Relaxed structures from a DFT study of these cases:
- a 2-atom Rh cluster on Cu(111)
- a single Rh adatom on Cu(111)
- a 3-atom Rh cluster on Cu(111)
- a 4-atom Rh cluster on Cu(111)
- a 5-atom Rh cluster on Cu(111)
- a 6-atom Rh cluster on Cu(111)

They can include metastable forms and reference structures, such as a clean host or a free molecule. Learned potentials proposed many of the starting structures, and made any amorphous part.

A slab (Cu64Rh5, net moment 4.7 μB), relaxed in PBEsol with the first 32 atoms held:
69
Lattice="10.08 0 0 5.04 8.7295 0 0 0 24.7222" pbc="T T F"
Cu 1.26 0.728 2.002
Cu 3.78 0.728 2.002
Cu 6.3 0.728 2.002
Cu 8.82 0.728 2.002
Cu 2.52 2.91 2.002
Cu 5.04 2.91 2.002
Cu 7.56 2.91 2.002
Cu 10.08 2.91 2.002
Cu 3.78 5.093 2.002
Cu 6.3 5.093 2.002
Cu 8.82 5.093 2.002
Cu 11.34 5.093 2.002
Cu 5.04 7.275 2.002
Cu 7.56 7.275 2.002
Cu 10.08 7.275 2.002
Cu 12.6 7.275 2.002
Cu 2.52 1.455 4.06
Cu 5.04 1.455 4.06
Cu 7.56 1.455 4.06
Cu 10.08 1.455 4.06
Cu 3.78 3.637 4.06
Cu 6.3 3.637 4.06
Cu 8.82 3.637 4.06
Cu 11.34 3.637 4.06
Cu 5.04 5.819 4.06
Cu 7.56 5.819 4.06
Cu 10.08 5.819 4.06
Cu 12.6 5.819 4.06
Cu 6.3 8.002 4.06
Cu 8.82 8.002 4.06
Cu 11.34 8.002 4.06
Cu 13.861 8.002 4.06
Cu 10.067 4.372 6.045
Cu 5.04 0.007 6.101
Cu 10.076 0.007 6.121
Cu 1.278 2.173 6.072
Cu 3.791 2.176 6.099
Cu 6.294 2.179 6.101
Cu 8.797 2.168 6.076
Cu 2.538 4.354 6.072
Cu 5.045 4.367 6.104
Cu 7.556 4.36 6.105
Cu 6.299 6.548 6.12
Cu 13.852 6.548 6.121
Cu 8.822 6.553 6.105
Cu 11.341 6.574 6.076
Cu 7.561 8.724 6.104
Cu 12.614 8.721 6.141
Cu 10.079 2.878 7.977
Cu 11.367 5.109 7.977
Cu 6.304 0.725 8.15
Cu 2.564 2.885 8.139
Cu 8.793 5.108 8.13
Cu 1.281 0.683 8.172
Cu 3.783 0.725 8.156
Cu 8.83 0.741 8.234
Cu 5.044 2.908 8.156
Cu 7.52 2.893 8.162
Cu 3.829 5.096 8.171
Cu 6.309 5.085 8.163
Cu 5.038 7.276 8.152
Cu 7.571 7.27 8.163
Cu 10.075 7.318 8.162
Cu 12.594 7.26 8.234
Rh 11.161 2.305 10.12
Rh 9.01 3.542 10.105
Rh 12.405 4.46 10.12
Rh 10.258 5.703 10.105
Rh 10.698 4.008 11.92

A slab (Cu64Rh6, net moment 4.4 μB), relaxed in r2SCAN+rVV10 with the first 32 atoms held:
70
Lattice="10.0709 0 0 5.0354 8.7217 0 0 0 24.7" pbc="T T F"
Cu 1.259 0.727 2
Cu 3.777 0.727 2
Cu 6.294 0.727 2
Cu 8.812 0.727 2
Cu 2.518 2.907 2
Cu 5.035 2.907 2
Cu 7.553 2.907 2
Cu 10.071 2.907 2
Cu 3.777 5.088 2
Cu 6.294 5.088 2
Cu 8.812 5.088 2
Cu 11.33 5.088 2
Cu 5.035 7.268 2
Cu 7.553 7.268 2
Cu 10.071 7.268 2
Cu 12.589 7.268 2
Cu 2.518 1.454 4.056
Cu 5.035 1.454 4.056
Cu 7.553 1.454 4.056
Cu 10.071 1.454 4.056
Cu 3.777 3.634 4.056
Cu 6.294 3.634 4.056
Cu 8.812 3.634 4.056
Cu 11.33 3.634 4.056
Cu 5.035 5.814 4.056
Cu 7.553 5.814 4.056
Cu 10.071 5.814 4.056
Cu 12.589 5.814 4.056
Cu 6.294 7.995 4.056
Cu 8.812 7.995 4.056
Cu 11.33 7.995 4.056
Cu 13.848 7.995 4.056
Cu 5.05 8.711 6.043
Cu 12.577 8.711 6.043
Cu 6.296 2.197 6.081
Cu 8.814 2.205 6.067
Cu 11.332 2.197 6.081
Cu 2.521 4.358 6.122
Cu 5.037 4.359 6.122
Cu 7.554 4.374 6.106
Cu 10.074 4.374 6.106
Cu 3.779 6.541 6.102
Cu 6.301 6.543 6.11
Cu 11.327 6.543 6.109
Cu 8.814 6.552 6.125
Cu 7.578 8.72 6.097
Cu 10.05 8.72 6.097
Cu 3.779 2.175 6.161
Cu 1.287 0.741 8.022
Cu 6.271 0.741 8.021
Cu 8.814 0.735 7.959
Cu 7.556 2.96 8.15
Cu 10.076 2.959 8.15
Cu 5.045 7.239 8.149
Cu 12.586 7.238 8.149
Cu 2.519 2.932 8.218
Cu 5.042 2.932 8.218
Cu 3.78 5.084 8.153
Cu 6.301 5.102 8.172
Cu 8.816 5.114 8.152
Cu 11.331 5.101 8.171
Cu 7.566 7.267 8.212
Cu 10.067 7.267 8.212
Cu 3.78 0.731 8.292
Rh 8.816 1.936 10.125
Rh 13.851 8.241 10.12
Rh 1.2 1.951 10.189
Rh 6.363 1.952 10.189
Rh 6.245 8.235 10.177
Rh 11.387 8.236 10.178

A slab (Cu64Rh6, net moment 7.7 μB), relaxed in r2SCAN+rVV10 with the first 32 atoms held:
70
Lattice="10.0709 0 0 5.0354 8.7217 0 0 0 24.7" pbc="T T F"
Cu 1.259 0.727 2
Cu 3.777 0.727 2
Cu 6.294 0.727 2
Cu 8.812 0.727 2
Cu 2.518 2.907 2
Cu 5.035 2.907 2
Cu 7.553 2.907 2
Cu 10.071 2.907 2
Cu 3.777 5.088 2
Cu 6.294 5.088 2
Cu 8.812 5.088 2
Cu 11.33 5.088 2
Cu 5.035 7.268 2
Cu 7.553 7.268 2
Cu 10.071 7.268 2
Cu 12.589 7.268 2
Cu 2.518 1.454 4.056
Cu 5.035 1.454 4.056
Cu 7.553 1.454 4.056
Cu 10.071 1.454 4.056
Cu 3.777 3.634 4.056
Cu 6.294 3.634 4.056
Cu 8.812 3.634 4.056
Cu 11.33 3.634 4.056
Cu 5.035 5.814 4.056
Cu 7.553 5.814 4.056
Cu 10.071 5.814 4.056
Cu 12.589 5.814 4.056
Cu 6.294 7.995 4.056
Cu 8.812 7.995 4.056
Cu 11.33 7.995 4.056
Cu 13.848 7.995 4.056
Cu 5.036 8.698 6.035
Cu 5.036 0.019 6.117
Cu 3.777 2.183 6.112
Cu 6.295 2.183 6.113
Cu 8.821 2.189 6.087
Cu 11.321 2.19 6.086
Cu 10.071 4.346 6.091
Cu 2.52 4.362 6.093
Cu 5.035 4.364 6.141
Cu 7.551 4.362 6.093
Cu 6.311 6.536 6.109
Cu 13.832 6.536 6.109
Cu 8.817 6.556 6.094
Cu 11.325 6.555 6.095
Cu 7.582 8.715 6.075
Cu 12.56 8.714 6.076
Cu 1.261 0.665 7.989
Cu 8.811 0.663 7.991
Cu 2.537 2.929 8.133
Cu 7.537 2.932 8.135
Cu 8.829 5.159 8.089
Cu 11.311 5.157 8.09
Cu 5.035 7.173 8.116
Cu 3.784 0.736 8.209
Cu 6.291 0.737 8.211
Cu 5.037 2.9 8.193
Cu 10.072 2.857 8.219
Cu 3.749 5.077 8.194
Cu 6.322 5.078 8.193
Cu 7.554 7.283 8.214
Cu 10.071 7.309 8.154
Cu 12.588 7.281 8.213
Rh 10.075 0.034 10.041
Rh 2.157 1.441 10.136
Rh 7.926 1.448 10.138
Rh 8.752 3.88 10.172
Rh 11.407 3.874 10.172
Rh 10.077 2.143 11.415

A slab (Cu64Rh6, net moment 7.7 μB), relaxed in r2SCAN+rVV10 with the first 32 atoms held:
70
Lattice="10.0709 0 0 5.0354 8.7217 0 0 0 24.7" pbc="T T F"
Cu 1.259 0.727 2
Cu 3.777 0.727 2
Cu 6.294 0.727 2
Cu 8.812 0.727 2
Cu 2.518 2.907 2
Cu 5.035 2.907 2
Cu 7.553 2.907 2
Cu 10.071 2.907 2
Cu 3.777 5.088 2
Cu 6.294 5.088 2
Cu 8.812 5.088 2
Cu 11.33 5.088 2
Cu 5.035 7.268 2
Cu 7.553 7.268 2
Cu 10.071 7.268 2
Cu 12.589 7.268 2
Cu 2.518 1.454 4.056
Cu 5.035 1.454 4.056
Cu 7.553 1.454 4.056
Cu 10.071 1.454 4.056
Cu 3.777 3.634 4.056
Cu 6.294 3.634 4.056
Cu 8.812 3.634 4.056
Cu 11.33 3.634 4.056
Cu 5.035 5.814 4.056
Cu 7.553 5.814 4.056
Cu 10.071 5.814 4.056
Cu 12.589 5.814 4.056
Cu 6.294 7.995 4.056
Cu 8.812 7.995 4.056
Cu 11.33 7.995 4.056
Cu 13.848 7.995 4.056
Cu 2.53 0.002 6.107
Cu 5.025 0.001 6.107
Cu 7.554 0.002 6.109
Cu 10.071 0.003 6.108
Cu 3.777 2.163 6.061
Cu 6.309 2.169 6.076
Cu 8.812 2.186 6.126
Cu 11.317 2.17 6.075
Cu 5.033 4.387 6.062
Cu 7.541 4.35 6.133
Cu 10.085 4.351 6.133
Cu 12.594 4.387 6.062
Cu 6.29 6.535 6.106
Cu 8.813 6.515 6.065
Cu 11.337 6.534 6.105
Cu 13.849 6.576 6.097
Cu 2.505 2.954 7.993
Cu 5.05 2.956 7.994
Cu 1.241 0.706 8.136
Cu 6.312 0.703 8.139
Cu 3.779 5.18 8.103
Cu 7.576 7.194 8.088
Cu 10.054 7.192 8.085
Cu 8.812 0.722 8.183
Cu 3.777 0.78 8.234
Cu 7.558 2.888 8.214
Cu 10.065 2.889 8.212
Cu 8.813 5.045 8.159
Cu 6.283 5.076 8.223
Cu 11.346 5.074 8.225
Cu 5.06 7.28 8.189
Cu 12.569 7.278 8.187
Rh 3.774 3.607 10.027
Rh 1.622 2.176 10.15
Rh 5.922 2.168 10.152
Rh 7.472 8.459 10.178
Rh 10.134 8.454 10.178
Rh 3.771 1.489 11.393

A slab (Cu64Rh6, net moment 3.3 μB), relaxed in RPBE with the first 32 atoms held:
70
Lattice="10.3891 0 0 5.1946 8.9972 0 0 0 25.4805" pbc="T T F"
Cu 1.299 0.75 2.063
Cu 3.896 0.75 2.063
Cu 6.493 0.75 2.063
Cu 9.091 0.75 2.063
Cu 2.598 2.999 2.063
Cu 5.194 2.999 2.063
Cu 7.792 2.999 2.063
Cu 10.389 2.999 2.063
Cu 3.896 5.249 2.063
Cu 6.493 5.249 2.063
Cu 9.091 5.249 2.063
Cu 11.688 5.249 2.063
Cu 5.194 7.498 2.063
Cu 7.792 7.498 2.063
Cu 10.389 7.498 2.063
Cu 12.987 7.498 2.063
Cu 2.598 1.5 4.184
Cu 5.194 1.5 4.184
Cu 7.792 1.5 4.184
Cu 10.389 1.5 4.184
Cu 3.896 3.749 4.184
Cu 6.493 3.749 4.184
Cu 9.091 3.749 4.184
Cu 11.688 3.749 4.184
Cu 5.194 5.998 4.184
Cu 7.792 5.998 4.184
Cu 10.389 5.998 4.184
Cu 12.987 5.998 4.184
Cu 6.493 8.248 4.184
Cu 9.091 8.248 4.184
Cu 11.688 8.248 4.184
Cu 14.286 8.248 4.184
Cu 5.21 8.987 6.227
Cu 12.973 8.986 6.226
Cu 6.494 2.265 6.266
Cu 9.091 2.275 6.25
Cu 11.689 2.265 6.27
Cu 2.598 4.492 6.309
Cu 5.196 4.494 6.307
Cu 7.792 4.511 6.292
Cu 10.391 4.511 6.292
Cu 3.897 6.749 6.291
Cu 6.499 6.752 6.298
Cu 9.091 6.763 6.316
Cu 11.684 6.751 6.296
Cu 7.814 8.996 6.284
Cu 10.367 8.996 6.282
Cu 3.896 2.245 6.354
Cu 9.09 0.758 8.191
Cu 1.325 0.763 8.271
Cu 6.467 0.763 8.266
Cu 7.793 3.051 8.402
Cu 10.391 3.05 8.404
Cu 3.897 5.238 8.392
Cu 6.498 5.262 8.412
Cu 9.092 5.279 8.39
Cu 11.687 5.259 8.412
Cu 5.2 7.467 8.404
Cu 12.982 7.466 8.403
Cu 3.898 0.752 8.54
Cu 2.595 3.017 8.489
Cu 5.206 3.02 8.476
Cu 7.798 7.501 8.481
Cu 10.388 7.498 8.473
Rh 9.083 1.972 10.404
Rh 14.28 8.53 10.398
Rh 1.179 1.992 10.489
Rh 6.593 1.994 10.482
Rh 6.388 8.516 10.476
Rh 11.782 8.517 10.471

A slab (Cu64Rh6, net moment 2.4 μB), relaxed in PBEsol with the first 32 atoms held:
70
Lattice="10.08 0 0 5.04 8.7295 0 0 0 24.7222" pbc="T T F"
Cu 1.26 0.728 2.002
Cu 3.78 0.728 2.002
Cu 6.3 0.728 2.002
Cu 8.82 0.728 2.002
Cu 2.52 2.91 2.002
Cu 5.04 2.91 2.002
Cu 7.56 2.91 2.002
Cu 10.08 2.91 2.002
Cu 3.78 5.093 2.002
Cu 6.3 5.093 2.002
Cu 8.82 5.093 2.002
Cu 11.34 5.093 2.002
Cu 5.04 7.275 2.002
Cu 7.56 7.275 2.002
Cu 10.08 7.275 2.002
Cu 12.6 7.275 2.002
Cu 2.52 1.455 4.06
Cu 5.04 1.455 4.06
Cu 7.56 1.455 4.06
Cu 10.08 1.455 4.06
Cu 3.78 3.637 4.06
Cu 6.3 3.637 4.06
Cu 8.82 3.637 4.06
Cu 11.34 3.637 4.06
Cu 5.04 5.819 4.06
Cu 7.56 5.819 4.06
Cu 10.08 5.819 4.06
Cu 12.6 5.819 4.06
Cu 6.3 8.002 4.06
Cu 8.82 8.002 4.06
Cu 11.34 8.002 4.06
Cu 13.861 8.002 4.06
Cu 5.055 8.715 6.044
Cu 12.585 8.716 6.044
Cu 6.299 2.198 6.086
Cu 8.82 2.209 6.068
Cu 11.342 2.199 6.085
Cu 2.521 4.36 6.127
Cu 5.039 4.36 6.128
Cu 7.559 4.379 6.111
Cu 10.082 4.379 6.111
Cu 3.78 6.544 6.108
Cu 6.306 6.547 6.114
Cu 11.335 6.548 6.116
Cu 8.821 6.559 6.132
Cu 7.584 8.726 6.102
Cu 10.057 8.727 6.104
Cu 3.78 2.175 6.17
Cu 8.82 0.735 7.949
Cu 1.283 0.74 8.023
Cu 6.277 0.74 8.026
Cu 2.515 2.929 8.227
Cu 5.043 2.927 8.232
Cu 7.559 2.96 8.155
Cu 10.083 2.96 8.154
Cu 3.781 5.083 8.161
Cu 6.302 5.101 8.177
Cu 8.82 5.119 8.158
Cu 11.338 5.103 8.177
Cu 5.046 7.242 8.154
Cu 12.596 7.242 8.155
Cu 7.562 7.271 8.219
Cu 10.077 7.273 8.225
Cu 3.779 0.727 8.31
Rh 8.826 1.926 10.11
Rh 13.866 8.26 10.106
Rh 1.182 1.944 10.183
Rh 6.392 1.944 10.186
Rh 6.229 8.249 10.171
Rh 11.424 8.25 10.174

A slab (Cu64Rh6, net moment 6.4 μB), relaxed in RPBE with the first 32 atoms held:
70
Lattice="10.3891 0 0 5.1946 8.9972 0 0 0 25.4805" pbc="T T F"
Cu 1.299 0.75 2.063
Cu 3.896 0.75 2.063
Cu 6.493 0.75 2.063
Cu 9.091 0.75 2.063
Cu 2.598 2.999 2.063
Cu 5.194 2.999 2.063
Cu 7.792 2.999 2.063
Cu 10.389 2.999 2.063
Cu 3.896 5.249 2.063
Cu 6.493 5.249 2.063
Cu 9.091 5.249 2.063
Cu 11.688 5.249 2.063
Cu 5.194 7.498 2.063
Cu 7.792 7.498 2.063
Cu 10.389 7.498 2.063
Cu 12.987 7.498 2.063
Cu 2.598 1.5 4.184
Cu 5.194 1.5 4.184
Cu 7.792 1.5 4.184
Cu 10.389 1.5 4.184
Cu 3.896 3.749 4.184
Cu 6.493 3.749 4.184
Cu 9.091 3.749 4.184
Cu 11.688 3.749 4.184
Cu 5.194 5.998 4.184
Cu 7.792 5.998 4.184
Cu 10.389 5.998 4.184
Cu 12.987 5.998 4.184
Cu 6.493 8.248 4.184
Cu 9.091 8.248 4.184
Cu 11.688 8.248 4.184
Cu 14.286 8.248 4.184
Cu 5.194 8.979 6.223
Cu 7.833 8.984 6.246
Cu 12.945 8.984 6.245
Cu 5.194 0.018 6.309
Cu 3.895 2.248 6.299
Cu 6.494 2.248 6.298
Cu 9.096 2.265 6.262
Cu 11.683 2.265 6.262
Cu 2.601 4.503 6.286
Cu 5.194 4.503 6.319
Cu 7.789 4.503 6.287
Cu 10.389 4.479 6.295
Cu 9.096 6.748 6.285
Cu 11.682 6.75 6.284
Cu 6.498 6.753 6.307
Cu 14.28 6.753 6.307
Cu 1.342 0.683 8.2
Cu 9.045 0.686 8.198
Cu 2.626 3.029 8.388
Cu 5.195 3.001 8.426
Cu 7.764 3.027 8.387
Cu 3.878 5.255 8.429
Cu 6.511 5.253 8.428
Cu 9.104 5.3 8.376
Cu 11.676 5.304 8.371
Cu 5.195 7.455 8.438
Cu 7.807 7.507 8.441
Cu 10.389 7.53 8.391
Cu 12.972 7.508 8.442
Cu 3.906 0.766 8.479
Cu 6.481 0.765 8.477
Cu 10.391 2.895 8.464
Rh 10.383 0.351 10.278
Rh 2.234 1.5 10.437
Rh 8.142 1.491 10.438
Rh 9.071 3.872 10.475
Rh 11.709 3.89 10.474
Rh 10.399 2.267 11.93

A slab (Cu64Rh6, net moment 5.4 μB), relaxed in PBEsol with the first 32 atoms held:
70
Lattice="10.08 0 0 5.04 8.7295 0 0 0 24.7222" pbc="T T F"
Cu 1.26 0.728 2.002
Cu 3.78 0.728 2.002
Cu 6.3 0.728 2.002
Cu 8.82 0.728 2.002
Cu 2.52 2.91 2.002
Cu 5.04 2.91 2.002
Cu 7.56 2.91 2.002
Cu 10.08 2.91 2.002
Cu 3.78 5.093 2.002
Cu 6.3 5.093 2.002
Cu 8.82 5.093 2.002
Cu 11.34 5.093 2.002
Cu 5.04 7.275 2.002
Cu 7.56 7.275 2.002
Cu 10.08 7.275 2.002
Cu 12.6 7.275 2.002
Cu 2.52 1.455 4.06
Cu 5.04 1.455 4.06
Cu 7.56 1.455 4.06
Cu 10.08 1.455 4.06
Cu 3.78 3.637 4.06
Cu 6.3 3.637 4.06
Cu 8.82 3.637 4.06
Cu 11.34 3.637 4.06
Cu 5.04 5.819 4.06
Cu 7.56 5.819 4.06
Cu 10.08 5.819 4.06
Cu 12.6 5.819 4.06
Cu 6.3 8.002 4.06
Cu 8.82 8.002 4.06
Cu 11.34 8.002 4.06
Cu 13.861 8.002 4.06
Cu 5.04 8.703 6.036
Cu 5.04 0.01 6.122
Cu 3.784 2.178 6.113
Cu 6.296 2.178 6.114
Cu 8.823 2.198 6.072
Cu 11.337 2.198 6.071
Cu 2.525 4.37 6.108
Cu 5.04 4.369 6.145
Cu 7.555 4.37 6.107
Cu 10.08 4.353 6.111
Cu 6.306 6.548 6.132
Cu 13.853 6.548 6.132
Cu 8.824 6.55 6.107
Cu 11.336 6.55 6.108
Cu 7.604 8.712 6.066
Cu 12.557 8.712 6.066
Cu 1.297 0.668 7.945
Cu 8.784 0.667 7.946
Cu 2.554 2.924 8.13
Cu 7.528 2.925 8.132
Cu 8.832 5.146 8.134
Cu 11.328 5.147 8.134
Cu 3.799 0.73 8.222
Cu 6.282 0.731 8.225
Cu 10.081 2.822 8.185
Cu 5.041 2.906 8.192
Cu 3.758 5.093 8.204
Cu 6.321 5.092 8.203
Cu 5.04 7.221 8.199
Cu 7.567 7.287 8.223
Cu 10.076 7.296 8.154
Cu 12.59 7.287 8.223
Rh 10.082 0.326 9.974
Rh 2.202 1.409 10.129
Rh 7.887 1.416 10.129
Rh 8.793 3.747 10.156
Rh 11.376 3.744 10.155
Rh 10.084 2.187 11.591
